Relaxed surfaces of Zr3Al3C5 (P63/mmc)

Miller indices refer to the conventional cell with roughly a = 3.3 Å, c = 27.6 Å. A slab's termination, or an adsorbate's site, needn't be the most stable one. Unless it was free, the lattice is the bulk crystal's, which may come from another functional.

A (0001) slab (6 Al, 10 C and 6 Zr atoms), relaxed in RPBE with the first 11 atoms held:
22
Lattice="3.3732 0 0 -1.6866 2.9213 0 0 0 40.8216" pbc="T T F"
Al 0 1.948 6.313
C 0 0 6.814
Zr 1.687 0.974 8.578
C 0 1.948 9.786
Zr 0 0 11.176
C 1.687 0.974 12.566
Zr 0 1.948 13.825
C 0 0 15.404
Al 1.687 0.974 16.103
Al 0 0 18.141
C 1.687 0.974 18.141
Al 1.687 0.974 20.179
C 0 0 20.882
Zr 0 1.948 22.455
C 1.687 0.974 23.717
Zr 0 0 25.126
C 0 1.948 26.481
Zr 1.687 0.974 27.82
C 0 0 29.245
Al 0 1.948 30.136
C 0 1.948 32.13
Al 0 0 32.314

A (0001) slab (6 Al, 10 C and 6 Zr atoms), relaxed in RPBE with the first 11 atoms held:
22
Lattice="3.3732 0 0 -1.6866 2.9213 0 0 0 40.8216" pbc="T T F"
Al 0 0 6.059
C 0 1.948 6.242
Al 0 1.948 8.243
C 0 0 9.12
Zr 1.687 0.974 10.566
C 0 1.948 11.825
Zr 0 0 13.215
C 1.687 0.974 14.605
Zr 0 1.948 15.864
C 0 0 17.443
Al 1.687 0.974 18.141
Al 0 0 20.194
C 1.687 0.974 20.179
Al 1.687 0.974 22.22
C 0 0 22.911
Zr 0 1.948 24.5
C 1.687 0.974 25.747
Zr 0 0 27.137
C 0 1.948 28.536
Zr 1.687 0.974 29.738
C 0 0 31.506
Al 0 1.948 32.005

A (0001) slab with Cl added as an adsorbate (24 Al, 40 C, 1 Cl and 24 Zr atoms), relaxed in RPBE with the first 44 atoms held:
89
Lattice="6.7465 0 0 -3.3732 5.8426 0 0 0 40.8216" pbc="T T F"
Al 0 0 6.059
Al 3.373 0 6.059
Al -1.687 2.921 6.059
Al 1.687 2.921 6.059
C 0 1.948 6.242
C 3.373 1.948 6.242
C -1.687 4.869 6.242
C 1.687 4.869 6.242
Al 0 1.948 8.243
Al 3.373 1.948 8.243
Al -1.687 4.869 8.243
Al 1.687 4.869 8.243
C 0 0 9.12
C 3.373 0 9.12
C -1.687 2.921 9.12
C 1.687 2.921 9.12
Zr 1.687 0.974 10.566
Zr 5.06 0.974 10.566
Zr 0 3.895 10.566
Zr 3.373 3.895 10.566
C 0 1.948 11.825
C 3.373 1.948 11.825
C -1.687 4.869 11.825
C 1.687 4.869 11.825
Zr 0 0 13.215
Zr 3.373 0 13.215
Zr -1.687 2.921 13.215
Zr 1.687 2.921 13.215
C 1.687 0.974 14.605
C 5.06 0.974 14.605
C 0 3.895 14.605
C 3.373 3.895 14.605
Zr 0 1.948 15.864
Zr 3.373 1.948 15.864
Zr -1.687 4.869 15.864
Zr 1.687 4.869 15.864
C 0 0 17.443
C 3.373 0 17.443
C -1.687 2.921 17.443
C 1.687 2.921 17.443
Al 1.687 0.974 18.141
Al 5.06 0.974 18.141
Al 0 3.895 18.141
Al 3.373 3.895 18.141
Al 0 0 20.192
Al 3.373 0 20.199
C 1.686 0.974 20.178
C 5.06 0.974 20.178
Al -1.687 2.921 20.192
Al 1.687 2.921 20.192
C 0 3.895 20.178
C 3.373 3.895 20.179
Al 1.687 0.973 22.22
Al 5.059 0.973 22.22
Al 0 3.896 22.22
Al 3.373 3.895 22.221
C 0 0 22.911
C 3.373 0 22.905
C -1.686 2.921 22.911
C 1.686 2.921 22.911
Zr 0 1.948 24.496
Zr 3.373 1.948 24.5
Zr -1.687 4.869 24.5
Zr 1.687 4.869 24.5
C 3.373 3.895 25.748
C 1.686 0.974 25.751
C 5.06 0.974 25.751
C 0 3.894 25.751
Zr 0 0 27.135
Zr 3.373 0 27.143
Zr -1.686 2.921 27.135
Zr 1.686 2.921 27.135
C 0 1.948 28.548
C 3.373 1.94 28.539
C -1.68 4.873 28.539
C 1.68 4.873 28.539
Zr 3.373 3.895 29.73
Zr 1.67 0.983 29.767
Zr 5.077 0.983 29.767
Zr 0 3.876 29.767
C 1.691 2.924 31.419
C 5.056 2.924 31.419
C 3.373 5.838 31.419
C 3.373 0 31.531
Al 3.373 1.97 31.984
Al -1.706 4.858 31.984
Al 1.706 4.858 31.984
Al 0 1.948 32.176
Cl 0 1.948 34.367

A (0001) slab with Cl added as an adsorbate (24 Al, 40 C, 1 Cl and 24 Zr atoms), relaxed in RPBE with the first 44 atoms held:
89
Lattice="6.7465 0 0 -3.3732 5.8426 0 0 0 40.8216" pbc="T T F"
Al 0 0 6.059
Al 3.373 0 6.059
Al -1.687 2.921 6.059
Al 1.687 2.921 6.059
C 0 1.948 6.242
C 3.373 1.948 6.242
C -1.687 4.869 6.242
C 1.687 4.869 6.242
Al 0 1.948 8.243
Al 3.373 1.948 8.243
Al -1.687 4.869 8.243
Al 1.687 4.869 8.243
C 0 0 9.12
C 3.373 0 9.12
C -1.687 2.921 9.12
C 1.687 2.921 9.12
Zr 1.687 0.974 10.566
Zr 5.06 0.974 10.566
Zr 0 3.895 10.566
Zr 3.373 3.895 10.566
C 0 1.948 11.825
C 3.373 1.948 11.825
C -1.687 4.869 11.825
C 1.687 4.869 11.825
Zr 0 0 13.215
Zr 3.373 0 13.215
Zr -1.687 2.921 13.215
Zr 1.687 2.921 13.215
C 1.687 0.974 14.605
C 5.06 0.974 14.605
C 0 3.895 14.605
C 3.373 3.895 14.605
Zr 0 1.948 15.864
Zr 3.373 1.948 15.864
Zr -1.687 4.869 15.864
Zr 1.687 4.869 15.864
C 0 0 17.443
C 3.373 0 17.443
C -1.687 2.921 17.443
C 1.687 2.921 17.443
Al 1.687 0.974 18.141
Al 5.06 0.974 18.141
Al 0 3.895 18.141
Al 3.373 3.895 18.141
Al 0 0 20.192
Al 3.373 0 20.199
C 1.686 0.973 20.178
C 5.06 0.974 20.178
Al -1.687 2.921 20.191
Al 1.686 2.921 20.199
C -0.001 3.895 20.177
C 3.373 3.895 20.178
Al 1.686 0.973 22.22
Al 5.059 0.974 22.22
Al -0.002 3.894 22.219
Al 3.373 3.894 22.22
C 6.746 -0.001 22.911
C 1.685 2.921 22.905
C 5.059 2.921 22.911
C -0.001 5.841 22.905
Zr -0.002 1.946 24.497
Zr 3.373 1.947 24.5
Zr -1.688 4.868 24.497
Zr 1.686 4.869 24.496
C 5.059 0.973 25.748
C 3.372 3.895 25.748
C 1.685 0.973 25.751
C 0 3.895 25.75
Zr 0.001 0.001 27.127
Zr 1.684 2.921 27.135
Zr 5.058 2.92 27.14
Zr -0.002 5.841 27.135
C 3.374 1.948 28.539
C 0 1.954 28.545
C -1.681 4.865 28.545
C 1.678 4.864 28.537
Zr 5.074 0.958 29.742
Zr 3.366 3.915 29.742
Zr 1.678 0.969 29.758
Zr -0.005 3.892 29.775
C 3.341 5.824 31.284
C 3.379 0.012 31.454
C 1.7 2.921 31.454
C -1.637 2.95 31.662
Al 3.393 1.959 32.004
Al 1.691 4.872 31.955
Al 0.063 1.869 32.114
Al -1.723 4.963 32.114
Cl 1.103 0.637 34.099

A (0001) slab with OH added as an adsorbate (24 Al, 40 C, 1 H, 1 O and 24 Zr atoms), relaxed in RPBE with the first 44 atoms held:
90
Lattice="6.7465 0 0 -3.3732 5.8426 0 0 0 40.8216" pbc="T T F"
Al 0 0 6.059
Al 3.373 0 6.059
Al -1.687 2.921 6.059
Al 1.687 2.921 6.059
C 0 1.948 6.242
C 3.373 1.948 6.242
C -1.687 4.869 6.242
C 1.687 4.869 6.242
Al 0 1.948 8.243
Al 3.373 1.948 8.243
Al -1.687 4.869 8.243
Al 1.687 4.869 8.243
C 0 0 9.12
C 3.373 0 9.12
C -1.687 2.921 9.12
C 1.687 2.921 9.12
Zr 1.687 0.974 10.566
Zr 5.06 0.974 10.566
Zr 0 3.895 10.566
Zr 3.373 3.895 10.566
C 0 1.948 11.825
C 3.373 1.948 11.825
C -1.687 4.869 11.825
C 1.687 4.869 11.825
Zr 0 0 13.215
Zr 3.373 0 13.215
Zr -1.687 2.921 13.215
Zr 1.687 2.921 13.215
C 1.687 0.974 14.605
C 5.06 0.974 14.605
C 0 3.895 14.605
C 3.373 3.895 14.605
Zr 0 1.948 15.864
Zr 3.373 1.948 15.864
Zr -1.687 4.869 15.864
Zr 1.687 4.869 15.864
C 0 0 17.443
C 3.373 0 17.443
C -1.687 2.921 17.443
C 1.687 2.921 17.443
Al 1.687 0.974 18.141
Al 5.06 0.974 18.141
Al 0 3.895 18.141
Al 3.373 3.895 18.141
Al 0 0 20.191
Al 3.374 0 20.191
C 1.687 0.974 20.178
C 5.06 0.973 20.178
Al -1.686 2.921 20.201
Al 1.687 2.921 20.191
C 0 3.895 20.178
C 3.373 3.895 20.178
Al 1.687 0.974 22.22
Al 5.06 0.974 22.219
Al 0 3.894 22.219
Al 3.374 3.894 22.219
C 3.374 -0.001 22.909
C -1.686 2.921 22.904
C 1.687 2.921 22.909
C -3.373 5.842 22.909
Zr 0.001 1.947 24.499
Zr 3.373 1.947 24.498
Zr -1.686 4.869 24.498
Zr 1.687 4.869 24.495
C 1.687 0.974 25.747
C 5.06 0.972 25.75
C 0.002 3.895 25.75
C 3.373 3.895 25.749
Zr 0 0 27.135
Zr 3.374 0 27.133
Zr -1.687 2.921 27.142
Zr 1.687 2.921 27.135
C -0.007 1.952 28.537
C 3.381 1.952 28.538
C -1.687 4.859 28.538
C 1.687 4.868 28.547
Zr 1.689 0.972 29.727
Zr 5.059 0.952 29.767
Zr 0.018 3.906 29.767
Zr 3.354 3.906 29.77
C 3.365 0.005 31.386
C 1.689 2.92 31.425
C -3.371 5.841 31.425
C -1.686 2.921 31.533
Al 0.022 1.935 31.979
Al 3.354 1.929 31.973
Al -1.68 4.895 31.973
Al 1.667 4.88 32.202
O 1.457 5.002 33.953
H 2.119 4.619 34.544

A (0001) slab with OH added as an adsorbate (24 Al, 40 C, 1 H, 1 O and 24 Zr atoms), relaxed in RPBE with the first 44 atoms held:
90
Lattice="6.7465 0 0 -3.3732 5.8426 0 0 0 40.8216" pbc="T T F"
Al 0 0 6.059
Al 3.373 0 6.059
Al -1.687 2.921 6.059
Al 1.687 2.921 6.059
C 0 1.948 6.242
C 3.373 1.948 6.242
C -1.687 4.869 6.242
C 1.687 4.869 6.242
Al 0 1.948 8.243
Al 3.373 1.948 8.243
Al -1.687 4.869 8.243
Al 1.687 4.869 8.243
C 0 0 9.12
C 3.373 0 9.12
C -1.687 2.921 9.12
C 1.687 2.921 9.12
Zr 1.687 0.974 10.566
Zr 5.06 0.974 10.566
Zr 0 3.895 10.566
Zr 3.373 3.895 10.566
C 0 1.948 11.825
C 3.373 1.948 11.825
C -1.687 4.869 11.825
C 1.687 4.869 11.825
Zr 0 0 13.215
Zr 3.373 0 13.215
Zr -1.687 2.921 13.215
Zr 1.687 2.921 13.215
C 1.687 0.974 14.605
C 5.06 0.974 14.605
C 0 3.895 14.605
C 3.373 3.895 14.605
Zr 0 1.948 15.864
Zr 3.373 1.948 15.864
Zr -1.687 4.869 15.864
Zr 1.687 4.869 15.864
C 0 0 17.443
C 3.373 0 17.443
C -1.687 2.921 17.443
C 1.687 2.921 17.443
Al 1.687 0.974 18.141
Al 5.06 0.974 18.141
Al 0 3.895 18.141
Al 3.373 3.895 18.141
Al 0 0 20.199
Al 3.373 0 20.194
C 1.687 0.974 20.178
C 5.06 0.974 20.178
Al -1.687 2.921 20.193
Al 1.687 2.921 20.199
C 0 3.895 20.178
C 3.374 3.895 20.177
Al 1.686 0.974 22.22
Al 5.06 0.975 22.22
Al -0.001 3.894 22.22
Al 3.374 3.895 22.219
C 3.373 0 22.911
C -1.687 2.921 22.91
C 1.687 2.922 22.905
C -3.373 5.842 22.905
Zr -0.001 1.948 24.501
Zr 3.374 1.947 24.496
Zr -1.686 4.869 24.496
Zr 1.686 4.869 24.495
C 5.06 0.974 25.749
C 0 3.895 25.749
C 1.688 0.973 25.752
C 3.372 3.896 25.751
Zr 3.369 0.002 27.124
Zr -1.686 2.921 27.141
Zr 1.689 2.922 27.134
Zr -3.372 5.84 27.134
C -0.003 1.949 28.538
C 3.372 1.959 28.547
C -1.697 4.864 28.547
C 1.699 4.862 28.538
Zr 5.04 0.95 29.738
Zr 0.01 3.924 29.738
Zr 1.693 0.97 29.754
Zr 3.385 3.888 29.795
C 0.051 5.813 31.216
C -0.009 0.029 31.465
C 1.657 2.915 31.465
C 4.962 2.978 31.735
Al -0.064 1.985 31.984
Al 1.681 4.872 31.954
Al 3.26 1.808 32.159
Al -1.623 5.036 32.159
O 2.399 0.563 33.547
H 1.819 0.897 34.256
